Relaxed structures: Ti3Al on amorphous SiO2

The learned potential PET-MAD made the oxide and the electrode by melting and quenching. DFT then relaxed the atoms toward forces of 0.1 eV/Å.

A periodic stack of oxide and electrode (Al18O68Si34Ti52), relaxed in r2SCAN:
172
Lattice="10.5 0 0 0 10.5 0 0 0 25.9423" pbc="T T T"
Si 5.423 1.357 0.192
O 4.042 2.181 0.218
O 1.705 6.018 0.193
Si 2.249 7.561 0.246
O 8.338 3.607 0.349
O 3.862 7.827 0.364
O 6.51 8.149 0.507
O 5.042 10.292 0.514
O 8.858 9.474 0.556
Si 2.693 2.886 0.733
Si 5.06 8.727 1.005
O 6.563 1.8 1.249
Si 7.918 8.387 1.278
O 8.806 7.009 1.361
O 1.601 8.521 1.387
O 1.843 1.84 1.607
Si 7.952 2.585 1.579
O 3.115 4.147 1.653
O 9.092 1.477 1.944
O 5.019 8.526 2.636
Si 9.078 6.421 2.82
O 7.586 8.763 2.818
O 7.668 3.442 2.93
O 10.134 5.121 2.893
Si 1.506 9.198 2.882
O 10.473 9.785 2.956
Si 1.917 1.583 3.21
O 5.126 3.662 3.21
Si 3.587 4.077 3.19
O 2.42 0.013 3.275
Si 9.732 0.726 3.262
O 7.697 6.144 3.637
Si 6.208 8.844 3.732
O 0.427 1.677 3.827
O 3.467 5.595 3.759
O 2.07 7.979 3.811
O 2.779 2.81 3.867
Si 6.472 3.456 4.033
O 9.945 7.173 4.028
O 6.066 10.396 4.108
O 8.61 0.561 4.396
Si 10.454 5.639 4.441
Si 2.635 6.698 4.603
O 6.523 2.167 4.947
Si 7.121 0.7 5.029
O 1.386 5.725 5.13
O 6.583 4.573 5.199
Si 7.791 5.601 5.192
O 6.225 8.063 5.156
O 9.317 4.971 5.385
O 3.288 7.127 6.001
O 7.702 6.505 6.525
O 7.167 0.265 6.566
Si 6.942 8.072 6.83
Ti 4.171 8.31 7.357
Ti 2.21 6.081 7.482
Al 2.515 3.146 7.611
Ti 9.462 7.171 7.551
Ti 8.689 9.853 7.779
Al 0.648 1.304 8.04
Al 0.106 4.159 8.026
Ti 6.128 0.597 8.253
Ti 3.336 0.578 8.402
Al 8.743 2.174 8.41
Al 5.093 6.03 8.614
Ti 1.026 8.791 8.64
Ti 4.996 3.264 8.724
Ti 8.156 5.249 9.449
Ti 6.115 8.501 9.429
Ti 0.45 6.185 9.633
Ti 3.121 7.341 9.643
Ti 9.106 8.208 9.963
Ti 2.83 4.569 10.129
Ti 7.866 0.232 10.296
Al 7.265 2.851 10.394
Ti 0.04 0.171 10.46
Ti 10.135 3.104 10.518
Ti 4.945 1.447 10.674
Ti 3.543 9.732 10.703
Al 2.262 1.779 10.775
Ti 5.514 4.847 10.894
Al 7.258 6.922 11.531
Ti 1.311 8.335 11.566
Ti 4.608 7.374 12.012
Ti 10.058 6.249 12.197
Ti 6.266 9.549 12.16
Ti 8.298 4.363 12.263
Ti 3.71 3.479 12.544
Ti 8.948 1.678 12.6
Al 9.318 9.273 12.551
Ti 2.364 5.976 12.672
Ti 0.846 3.393 12.895
Ti 6.096 2.313 13.034
Ti 1.069 0.398 13.135
Ti 3.969 0.597 13.06
Al 6.035 5.293 13.612
Ti 3.015 8.643 13.873
Ti 8.166 7.297 14.112
Ti 7.629 0.063 14.391
Ti 0.53 7.544 14.393
Ti 9.521 5.038 14.583
Ti 5.755 8.476 14.597
Al 2.357 2.077 14.852
Ti 7.419 2.782 14.887
Ti 10.134 2.267 15.16
Ti 1.776 4.914 15.235
Ti 4.007 6.436 15.171
Ti 4.455 3.716 15.254
Ti 10.098 9.998 15.475
Ti 5.186 0.829 15.616
Ti 2.361 10.15 16.067
Ti 6.622 5.859 16.2
Al 7.881 8.594 16.522
Ti 9.779 6.463 16.731
Al 1.895 7.421 16.785
Al 4.377 8.528 16.85
Ti 8.22 0.91 16.94
Al 8.586 3.925 17.114
Al 6.027 3.015 17.238
Al 0.607 1.146 17.45
Ti 3.119 2.352 17.453
Al 0.754 3.888 17.53
Ti 3.613 4.996 17.491
Ti 10.309 8.985 17.936
O 3.378 2.199 19.825
O 4.571 4.846 19.788
O 3.225 9.89 19.878
O 7.882 0.627 20.033
O 4.989 7.585 20.013
O 9.98 9.356 20.206
O 5.833 2.55 20.49
Si 4.406 3.333 20.492
Si 4.516 9.085 20.491
O 5.605 10.302 20.461
Si 2.942 0.822 20.624
Si 6.505 1.116 20.801
Si 4.897 6.148 20.802
O 1.348 0.849 20.898
Si 8.588 9.983 20.953
Si 0.408 10.152 21.399
O 6.188 5.678 21.72
O 7.534 8.97 21.666
O 3.607 6.197 21.79
O 3.786 0.86 22.046
O 3.8 3.65 21.978
O 4.09 8.809 22.039
O 9.542 0.212 22.085
O 7.022 1.254 22.339
O 1.196 9.188 22.414
Si 3.53 4.998 22.887
Si 4.174 10.088 23.027
Si 6.929 8.834 23.207
Si 6.241 5.848 23.385
O 6.214 7.447 23.509
O 2.114 5.084 23.643
O 5.716 9.909 23.572
O 8.256 3.12 23.689
Si 7.406 1.753 23.832
O 4.829 5.181 23.885
Si 1.517 9.394 24.002
O 8.29 8.907 24.073
O 2.975 10.138 24.13
O 7.498 5.381 24.308
O 8.408 0.861 24.729
O 6.02 1.799 24.677
O 1.735 7.987 24.711
O 0.219 10.091 24.684
Si 8.594 4.255 24.804
O 10.128 4.842 24.751
Si 1.249 4.893 25.023
Si 9.125 9.959 24.982
O 1.72 3.428 25.519

A periodic stack of oxide and electrode (Al18O68Si34Ti52), relaxed in r2SCAN:
172
Lattice="10.5 0 0 0 10.5 0 0 0 27.166" pbc="T T T"
O 4.056 0.828 0.064
O 1.541 6.387 0.236
O 3.023 4.203 0.648
Si 7.117 8.591 0.847
O 5.707 9.363 0.791
O 8.289 9.684 1.073
O 10.441 8.285 1.216
Si 4.657 10.481 1.281
Si 0.822 6.972 1.563
Si 9.646 9.512 1.932
O 3.411 9.645 1.909
O 10.456 0.41 1.99
O 2.06 2.057 2.063
Si 2.86 3.495 2.114
O 7.046 7.479 2.055
O 5.401 1.045 2.242
O 10.419 5.775 2.211
O 1.918 7.514 2.633
Si 0.647 1.641 2.778
O 10.302 3.049 2.8
O 4.507 7.358 2.753
O 4.262 3.261 2.867
Si 3.242 8.373 2.897
O 1.984 4.473 3.06
Si 0.37 4.542 3.186
Si 5.987 7.762 3.244
O 9.2 9.086 3.417
Si 5.066 1.999 3.499
O 6.099 9.387 3.625
O 0.869 1.11 4.315
O 6.351 2.587 4.277
O 3.226 9.007 4.381
O 4.161 1.111 4.524
O 10.477 4.899 4.697
O 6.246 7.377 4.832
O 7.884 4.704 4.91
Si 9.228 8.698 4.972
O 9.157 7.109 5.098
Si 6.362 9.005 5.211
Si 3.769 10.239 5.284
Si 7.325 3.244 5.396
Si 9.185 5.536 5.449
O 0.115 9.313 5.544
O 8.614 2.219 5.578
Si 0.9 0.226 5.671
O 7.875 9.321 5.701
O 5.135 9.68 6.056
O 2.443 0.079 6.172
O 0.051 0.987 6.866
O 6.674 3.395 6.872
Si 9.438 2.266 7.008
O 9.366 5.387 7.035
Ti 10.007 4.289 8.356
Ti 7.373 3.214 8.601
Al 2.331 4.829 8.712
Ti 10.453 0.508 8.944
Al 1.153 8.705 9.012
Al 2.365 2.134 9.195
Al 7.76 0.435 9.529
Al 5.205 1.519 9.459
Ti 3.444 7.123 9.657
Ti 6.118 8.44 9.748
Ti 4.621 4.213 9.992
Al 0.662 6.376 10.133
Ti 3.295 10.03 10.059
Al 9.284 2.401 10.5
Ti 9.181 8.631 10.574
Ti 8.69 5.035 10.667
Ti 0.988 3.812 10.859
Ti 1.089 0.861 11.408
Ti 5.967 5.778 11.368
Ti 5.836 10.229 11.392
Ti 6.806 2.896 11.487
Ti 3.554 2.061 11.597
Ti 1.586 8.451 11.652
Ti 2.961 5.655 11.921
Al 4.389 7.989 11.985
Ti 8.698 0.389 12.443
Ti 7.179 8.1 12.489
Ti 0.388 5.746 12.81
Al 3.281 10.207 12.855
Ti 4.711 3.859 13.013
Ti 9.554 3.193 13.142
Al 1.793 3.367 13.282
Ti 7.988 5.489 13.335
Al 9.862 8.387 13.282
Ti 5.756 1.128 13.413
Ti 0.889 0.456 14.025
Ti 5.412 6.306 14.081
Ti 2.316 7.74 14.214
Ti 7.064 3.108 14.433
Ti 5.349 9.097 14.413
Ti 3.311 1.751 14.652
Ti 2.75 5.334 15.019
Al 7.66 0.014 15.113
Ti 7.758 7.605 15.166
Ti 0.044 6.423 15.347
Al 9.552 1.71 15.597
Ti 2.909 9.747 15.557
Al 4.802 3.53 15.915
Ti 10.162 9.189 15.918
Ti 1.354 3.236 16.056
Ti 8.992 4.408 16.082
Ti 5.218 0.716 16.367
Ti 4.471 7.428 16.461
Ti 6.527 5.526 16.655
Ti 1.227 0.598 16.953
Ti 1.925 7.436 16.988
Ti 7.317 2.388 17.109
Ti 6.588 9.008 17.163
Ti 8.96 7.063 17.514
Al 3.501 5.14 17.699
Ti 8.749 0.158 17.777
Ti 3.467 2.163 17.935
Ti 0.543 5.163 17.887
Ti 10.249 2.604 18.108
Al 3.805 9.588 18.123
Al 5.552 3.707 18.603
Al 0.369 8.972 18.609
Ti 8.026 4.783 18.74
Ti 6.019 0.71 19.031
Ti 5.734 6.736 19.025
O 0.39 3.693 19.917
O 4.695 6.533 20.587
Si 4.139 2.746 20.742
O 6.273 10.356 20.666
O 8.669 4.91 20.805
Si 7.615 6.319 20.888
O 0.43 8.902 20.95
O 0.647 1.177 21.136
Si 10.24 4.743 21.109
Si 1.054 2.73 21.222
O 2.592 3.039 21.287
O 0.455 6.176 21.334
O 4.987 4.016 21.37
O 8.688 7.476 21.372
O 4.54 1.517 21.749
Si 10.247 7.589 21.735
Si 5.114 5.57 21.822
Si 0.581 10.262 21.929
Si 5.531 0.277 22.022
O 6.68 5.928 22.18
O 0.196 3.679 22.253
O 4.581 9.582 22.613
O 9.667 10.236 22.747
O 1.926 10.037 22.782
O 6.654 0.717 23.119
O 4.255 5.766 23.181
O 10.392 7.895 23.342
Si 3.256 9.471 23.541
Si 9.437 9.103 23.927
O 3.048 7.936 24.012
O 7.985 8.417 24.112
O 0.232 1.99 24.322
Si 4.054 6.732 24.453
Si 6.647 0.877 24.723
O 5.494 7.419 24.824
O 3.475 10.347 24.866
O 8.115 1.44 25.2
O 5.344 1.761 25.163
Si 6.758 8.357 25.19
O 9.867 9.986 25.237
Si 9.715 1.129 25.339
O 6.356 9.917 25.37
O 2.667 2.193 25.522
Si 1.11 2.611 25.606
Si 3.904 1.167 25.678
O 3.4 5.839 25.659
O 1.214 4.21 25.9
O 0.049 1.791 26.621
O 7.337 7.827 26.608
Si 2.319 5.159 26.677

A periodic stack of oxide and electrode (Al18O68Si34Ti52), relaxed in r2SCAN:
172
Lattice="10.5 0 0 0 10.5 0 0 0 26.2768" pbc="T T T"
Si 1.675 9.527 0.194
O 1.527 5.535 0.392
Si 0.471 6.769 0.529
O 1.32 8.101 0.816
O 4 4.596 0.937
Si 4.148 2.964 1.039
O 6.012 8.527 1.018
O 1.893 0.072 1.398
Si 1.438 1.63 1.442
O 9.924 6.646 1.74
O 5.446 2.387 1.82
O 2.776 2.475 1.76
O 7.025 0.172 2.212
Si 6.642 9.078 2.407
O 0.198 1.828 2.459
O 7.929 8.141 2.742
Si 6.373 1.538 2.853
Si 9.12 7.097 3.064
O 7.372 2.558 3.633
O 5.52 8.946 3.589
O 8.64 5.65 3.671
O 5.53 0.961 4.098
Si 0.155 2.09 4.069
O 0.09 3.747 4.148
O 10.069 7.772 4.195
O 1.504 1.353 4.541
Si 9.461 4.735 4.717
Si 5.102 10.038 4.727
O 3.671 2.58 4.886
O 3.532 10.315 5.047
O 9.554 1.499 5.06
O 3.784 5.174 5.103
O 1.836 6.969 5.195
Si 7.211 2.683 5.304
Si 2.852 1.272 5.363
O 5.97 3.779 5.566
Si 0.281 7.248 5.563
O 8.455 3.876 5.686
Si 4.311 3.774 5.801
O 10.053 5.76 5.862
Si 3.033 6.27 6.02
O 5.862 9.733 6.13
O 4.061 7.3 6.74
Ti 9.18 1.973 6.901
O 0.089 8.129 6.862
O 2.634 1.379 6.996
Ti 6.896 0.634 7.21
O 2.383 5.435 7.329
Ti 8.906 4.832 7.635
Ti 5.936 3.243 7.727
Ti 5.14 8.79 7.839
Ti 4.277 0.974 8.184
Ti 3.12 3.489 8.192
Ti 1.423 0.758 8.527
Ti 3.607 6.577 8.624
Ti 0.197 8.232 8.752
Al 9.133 0.155 8.974
Al 0.121 3.144 8.989
Al 1.164 5.491 8.962
Si 2.716 9 9.092
Ti 7.962 2.92 9.527
Ti 7.538 8.059 9.453
Ti 6.44 0.188 9.843
Ti 6.273 5.45 9.831
Ti 9.127 5.689 9.953
Al 5.248 2.79 10.25
Ti 4.834 8.013 10.536
Ti 2.338 2.444 10.569
Al 3.796 0.18 10.657
Ti 3.571 4.982 10.699
Ti 1.964 7.054 10.95
Al 10.176 1.564 11.146
Ti 1.151 9.739 11.124
Ti 8.522 9.69 11.595
Ti 0.354 4.19 11.683
Ti 9.926 7.42 11.661
Ti 7.434 1.796 12.046
Ti 8.095 4.476 12.124
Ti 7.106 7.096 12.094
Al 5.855 9.811 12.453
Ti 4.654 1.883 12.73
Ti 5.429 4.652 12.655
Ti 4.009 7.181 13.008
Ti 3.162 9.972 13.134
Al 1.765 2.075 13.158
Ti 2.457 4.98 13.332
Ti 10.386 10.488 13.523
Al 1.318 7.944 13.566
Al 9.408 2.641 13.758
Ti 10.047 5.524 13.929
Ti 8.936 8.04 14.192
Ti 7.752 0.243 14.295
Ti 6.657 2.828 14.527
Al 7.273 5.659 14.671
Ti 6.035 8.219 14.732
Al 5.023 0.365 14.999
Ti 4.019 2.945 15.205
Ti 0.982 3.629 15.3
Ti 4.573 5.69 15.305
Ti 2.185 0.547 15.415
Ti 3.339 8.537 15.491
Al 0.355 8.959 15.901
Ti 1.564 6.38 15.955
Ti 9.828 1.09 16.09
Al 8.763 3.798 16.178
Ti 9.273 6.525 16.544
Al 8.056 9.169 16.69
Ti 6.939 1.286 16.877
Ti 5.976 3.864 17.102
Ti 6.454 6.832 17.076
Ti 3.05 4.372 17.169
Ti 5.309 9.369 17.341
Al 4.053 1.313 17.368
Al 1.604 2.129 17.403
Al 3.689 7.052 17.709
Ti 0.43 4.592 17.8
Ti 2.1 9.771 17.776
O 6.59 2.392 18.611
Si 9.704 1.071 18.705
O 10.231 2.671 19.31
O 0.361 10.347 19.37
O 8.446 0.963 19.818
Si 6.921 1.512 19.938
O 0.36 7.636 19.908
O 5.933 0.176 20.033
O 0.763 4.945 19.963
Si 0.334 9.174 20.507
Si 0.105 3.513 20.609
Si 0.987 6.399 20.754
O 2.527 6.807 21.094
O 4.302 8.869 21.21
O 9.476 9.297 21.312
O 6.693 2.295 21.371
O 1.689 9.262 21.428
Si 5.564 9.861 21.404
O 1.171 2.719 21.527
O 9.411 4.025 21.597
Si 2.923 8.245 21.787
O 6.866 8.987 21.833
O 0.206 6.194 22.169
Si 8.356 9.198 22.434
O 5.217 0.494 22.529
Si 5.928 1.954 22.77
Si 9.911 4.946 22.864
O 8.404 0.076 23.249
Si 1.134 2.635 23.152
O 4.919 3.142 23.208
O 3.067 7.992 23.374
O 8.751 8.006 23.42
O 0.245 1.414 23.692
O 2.591 2.318 23.703
O 0.476 4.032 23.683
O 8.729 5.471 23.824
O 6.818 1.827 24.124
Si 3.792 3.139 24.373
Si 7.802 0.662 24.622
Si 8.764 6.918 24.588
O 3.224 4.608 24.731
O 5.303 8.417 24.694
Si 3.723 8.166 24.839
Si 0.012 1.077 25.255
O 10.14 6.93 25.428
O 8.948 1.31 25.549
O 7.193 9.946 25.475
O 0.436 10.04 25.546
O 7.507 7.246 25.551
O 3.013 9.418 25.571
O 4.248 2.437 25.768
O 3.581 6.887 25.807
Si 6.511 8.52 25.759
Si 3.068 5.406 26.141
O 0.894 2.028 26.23

A periodic stack of oxide and electrode (Al18O68Si34Ti52), relaxed in r2SCAN:
172
Lattice="10.5 0 0 0 10.5 0 0 0 26.3521" pbc="T T T"
Si 8.032 4.566 0.437
O 6.6 5.325 0.404
O 3.881 9.104 0.363
O 3.268 2.555 0.62
O 0.777 3.539 0.551
Si 5.024 5.637 0.681
O 9.305 5.313 1.126
O 8.616 8.811 1.249
O 7.933 3.18 1.276
Si 0.252 4.7 1.541
O 1.379 5.861 1.518
O 4.879 6.986 1.531
O 4.487 4.505 1.695
O 5.647 2.113 1.78
Si 4.242 2.928 1.837
Si 4.051 8.327 1.795
O 2.57 8.047 2.385
Si 6.987 2.688 2.474
Si 1.447 6.957 2.708
Si 9.343 8.741 2.683
O 10.488 7.618 2.806
O 4.862 9.119 2.932
O 10.08 10.165 2.903
O 0.167 4.202 3.113
O 3.703 2.608 3.321
O 1.523 1.345 3.443
O 7.768 1.586 3.401
O 6.611 3.942 3.473
O 8.234 8.498 3.803
Si 0.432 0.339 4.067
O 1.739 6.095 4.066
Si 2.579 2.162 4.357
Si 0.963 4.717 4.439
Si 5.078 9.018 4.537
Si 8.429 1.715 4.871
O 5.707 10.436 4.927
O 9.954 1.296 4.952
O 1.942 3.526 4.989
O 6.102 7.858 5.037
O 1.168 9.768 5.023
Si 6.585 3.785 5.089
Si 7.745 7.82 5.195
O 8.409 6.327 5.311
O 3.639 8.94 5.282
O 5.67 2.463 5.405
O 8.195 3.277 5.39
O 2.986 1.124 5.59
O 0.065 4.974 5.773
Si 6.025 1.024 6.039
Si 2.51 9.919 5.973
O 7.672 0.985 6.129
O 6.138 4.897 6.105
O 8.292 8.651 6.461
Si 9.207 5.72 6.654
O 5.266 0.751 7.444
Ti 8.733 2.949 7.556
Ti 0.928 4.227 7.588
Ti 3.134 1.401 7.798
Ti 6.379 4.462 7.962
Ti 9.081 8.251 8.124
Al 2.15 9.373 8.448
Ti 5.253 9.633 8.77
Ti 3.98 6.585 8.933
Ti 3.384 3.8 9.041
Ti 9.179 5.235 8.993
Al 6.867 6.877 8.974
Ti 5.5 2.035 9.227
Ti 0.258 2.102 9.174
Ti 1.161 6.754 9.225
Al 8.444 0.509 9.27
Ti 7.883 3.056 10.205
Ti 0.029 9.359 10.327
Al 1.018 4.378 10.437
Ti 3.449 0.563 10.484
Ti 5.639 4.91 10.598
Ti 7.792 8.779 10.598
Ti 5.209 7.743 10.818
Ti 6.256 0.122 10.953
Ti 2.565 8.409 11.003
Ti 8.492 6.264 11.37
Ti 1.177 1.738 11.544
Al 3.721 3.09 11.517
Ti 3.172 5.839 11.514
Ti 0.64 6.793 12.016
Ti 9.029 0.742 12.074
Ti 9.635 3.607 12.244
Ti 6.106 2.076 12.444
Al 4.564 9.418 12.743
Al 7.182 4.498 12.795
Ti 1.085 9.777 12.883
Al 9.004 8.396 13.022
Ti 6.357 7.132 13.116
Al 1.694 4.062 13.268
Ti 3.434 1.175 13.448
Ti 4.553 4.456 13.726
Ti 2.858 7.681 13.896
Ti 7.1 10.31 13.868
Ti 0.357 1.684 14.043
Ti 9.459 5.736 14.064
Ti 8.21 2.36 14.377
Ti 5.643 2.128 15.315
Al 6.898 5.085 15.262
Ti 9.64 9.936 15.267
Ti 4.801 9.82 15.396
Al 1.917 10.119 15.445
Ti 2.768 2.576 15.49
Ti 2.311 5.525 15.487
Al 4.931 6.9 15.539
Ti 7.662 7.905 15.584
Al 0.559 7.62 15.836
Ti 0.28 3.818 15.869
Ti 7.44 0.324 16.489
Al 4.566 4.411 16.488
Ti 10.448 1.496 16.843
Al 7.994 3.288 16.924
Al 9.141 5.794 16.883
Ti 3.124 7.832 17.349
Al 3.357 0.487 17.467
Al 5.91 8.64 17.547
Ti 9.051 8.342 17.694
Ti 6.574 6.055 17.756
Ti 2.144 3.096 17.943
Ti 0.932 9.438 17.91
Ti 1.042 6.38 18.309
Ti 9.984 3.93 18.689
O 3.069 6.652 19.118
O 5.489 5.146 19.251
O 3.019 4.031 19.573
Si 3.869 5.421 19.754
O 9.014 3.689 20.278
Si 1.384 4.133 20.274
Si 5.96 4.853 20.856
O 6.561 3.375 21.107
O 4.443 5.278 21.314
O 6.996 6 21.255
O 8.925 7.692 21.314
O 0.073 10 21.312
Si 8.159 2.999 21.413
O 8.611 1.429 21.599
O 1.612 3.631 21.868
Si 9.96 8.668 22.084
Si 7.783 6.982 22.244
Si 9.689 0.501 22.352
O 8.408 3.589 22.877
O 6.842 8.114 22.917
O 0.43 7.737 22.983
O 9.043 9.658 23.055
Si 1.616 4.239 23.369
O 2.657 5.483 23.418
O 8.439 6.145 23.451
O 0.065 1.161 23.565
O 0.12 4.717 23.764
Si 9.021 4.687 23.849
O 3.46 7.846 24.283
Si 6.51 8.8 24.337
O 5.187 9.805 24.306
O 2.148 3.317 24.599
Si 0.623 7.963 24.596
Si 2.951 6.374 24.717
O 1.238 9.467 24.677
Si 0.49 0.375 24.962
Si 4.424 8.701 25.245
O 7.595 9.519 25.238
O 8.478 4.256 25.289
O 1.485 6.794 25.306
O 5.771 7.734 25.354
O 9.72 7.97 25.4
O 1.49 1.22 25.849
O 3.982 5.666 25.759
O 9.746 0.082 25.947
Si 1.93 2.728 26.089
Si 8.915 9.208 26.072

A periodic stack of oxide and electrode (Al18O68Si34Ti52), relaxed in r2SCAN:
172
Lattice="10.5 0 0 0 10.5 0 0 0 26.8122" pbc="T T T"
Si 1.017 6.49 0.14
O 7.61 0.014 0.442
O 4.728 8.814 0.486
O 1.433 2.279 0.695
Si 0.519 3.635 0.719
O 1.2 5.078 0.92
O 1.081 10.148 0.974
O 0.496 7.577 1.218
Si 5.932 5.604 1.332
O 4.526 6.386 1.485
O 7.283 6.543 1.596
Si 4.26 7.964 1.769
O 9.852 3.46 1.853
Si 1.238 8.831 1.906
Si 7.901 10.495 2.026
O 2.754 8.36 2.128
O 9.398 0.485 2.354
O 7.711 9.002 2.616
O 6.269 4.758 2.731
O 6.898 0.94 2.921
O 5.14 8.387 3.037
Si 7.463 5.861 3.102
O 0.58 9.226 3.329
Si 9.731 3.871 3.428
O 8.883 5.242 3.504
Si 10.421 0.178 3.584
O 1.02 1.373 3.576
Si 6.606 8.466 3.679
O 0.769 3.989 3.976
O 7.085 7.004 4.199
O 9.028 2.8 4.434
Si 6.46 0.701 4.46
Si 1.282 2.591 4.628
O 5.057 1.406 4.736
O 6.47 9.614 4.814
O 2.846 2.598 4.949
O 9.658 0.25 5.009
Si 3.661 1.32 5.515
O 7.45 1.347 5.606
O 3.067 10.332 5.596
Si 9.353 1.726 5.685
O 0.443 2.273 6.001
O 3.672 1.573 7.166
O 4.83 8.505 7.224
Si 7.279 1.09 7.33
O 8.91 1.663 7.327
O 7.554 9.847 7.445
Ti 3.397 9.987 7.477
Si 5.91 9.618 7.918
Ti 2.104 2.264 8.293
Ti 5.12 1.458 8.621
Al 8.203 6.134 8.645
Ti 5.401 7.165 8.561
Al 4.616 4.353 8.695
Al 1.923 5.167 8.694
Al 1.079 10.269 8.85
Ti 7.203 3.448 9.017
Ti 7.87 8.742 9.241
Ti 9.127 1.402 9.534
Ti 10.054 4.154 9.525
Ti 0.221 7.295 9.653
Al 5.159 9.353 10.266
Ti 6.288 5.412 10.548
Ti 3.343 0.859 10.643
Ti 2.88 3.508 10.601
Ti 3.571 6.28 10.556
Ti 2.511 8.788 10.79
Ti 0.737 1.856 10.894
Ti 10.168 9.622 10.873
Ti 5.472 2.877 11.009
Ti 7.001 0.625 11.305
Ti 8.952 6.111 11.408
Ti 8.452 3.248 11.591
Ti 1.05 5.238 11.56
Ti 5.653 7.433 12.097
Ti 8.091 8.647 12.111
Ti 0.633 7.648 12.544
Ti 4.372 4.894 12.746
Al 1.515 10.396 12.715
Ti 9.313 0.793 12.902
Ti 4.451 9.987 12.909
Ti 2.91 2.372 13.105
Al 3.202 7.353 13.106
Al 0.199 3.244 13.356
Ti 6.688 4.954 13.398
Ti 5.862 1.995 13.533
Ti 9.573 5.63 14.015
Ti 6.984 10.088 14.12
Ti 2.184 4.943 14.195
Al 7.393 7.354 14.417
Ti 9.768 8.94 14.401
Ti 8.246 3.012 14.482
Ti 2.342 9.263 15.025
Ti 1.017 1.188 15.089
Ti 4.841 6.603 15.123
Al 3.903 1.087 15.188
Ti 4.82 3.825 15.322
Al 1.075 6.977 15.544
Al 8.928 0.638 15.761
Ti 7.324 5.063 16
Al 4.825 9.264 16.096
Ti 10.444 4.339 16.202
Ti 6.339 1.144 16.417
Al 2.435 2.961 16.459
Al 9.186 6.91 16.529
Ti 7.446 8.99 16.639
Al 3.028 5.491 16.894
Ti 0.236 9.287 16.912
Al 8.365 2.754 17.3
Ti 2.72 0.201 17.384
Al 0.226 1.522 17.62
Ti 2.76 8.113 17.751
Ti 6.148 6.762 17.994
Ti 0.762 6.488 18.287
Ti 8.519 0.175 18.556
Ti 5.805 9.346 18.595
Si 10.307 4.038 18.699
Ti 8.528 8.015 19.009
Ti 0.335 9.345 19.477
O 7.421 6.276 19.559
O 1.77 7.595 19.606
O 1.136 3.586 19.659
O 8.957 4.038 19.712
Si 8.097 5.135 20.543
O 9.558 8.105 20.718
O 2.442 1.452 20.858
Si 9.768 0.823 21.025
Si 1.465 2.811 21.042
Si 2.28 7.521 21.16
O 6.932 4.404 21.396
O 3.341 6.309 21.417
O 2.856 9.055 21.378
O 0.563 10.216 21.441
O 0.052 2.202 21.542
O 9.159 5.747 21.614
Si 2.164 0.035 21.663
O 2.128 3.92 22.038
Si 9.863 7.154 21.994
O 8.553 0.684 22.13
O 0.995 7.121 22.07
Si 3.233 5.033 22.474
O 4.62 4.201 22.559
Si 6.206 3.897 22.747
O 6.644 2.335 22.993
O 2.577 0.367 23.167
Si 7.99 1.499 23.401
O 9.32 7.51 23.481
O 2.823 5.772 23.879
O 9.156 2.492 23.973
O 6.634 4.703 24.072
O 2.215 8.487 24.351
O 7.727 0.491 24.641
Si 2.636 10.066 24.559
Si 2.959 7.084 24.82
O 4.527 7.458 24.96
Si 9.199 7.274 25.086
O 4.156 10.073 25.11
O 6.54 8.916 25.427
O 1.678 0.451 25.491
O 8.056 6.206 25.524
Si 9.318 2.702 25.565
Si 7.195 4.833 25.571
O 0.048 6.599 25.667
Si 4.989 8.819 25.713
O 9.022 8.778 25.717
Si 7.797 9.848 25.781
O 7.941 3.447 26.027
O 10.454 3.755 26.005
O 9.842 1.309 26.302
O 2.475 6.806 26.335
O 6.005 4.956 26.678
Si 0.871 0.907 26.805
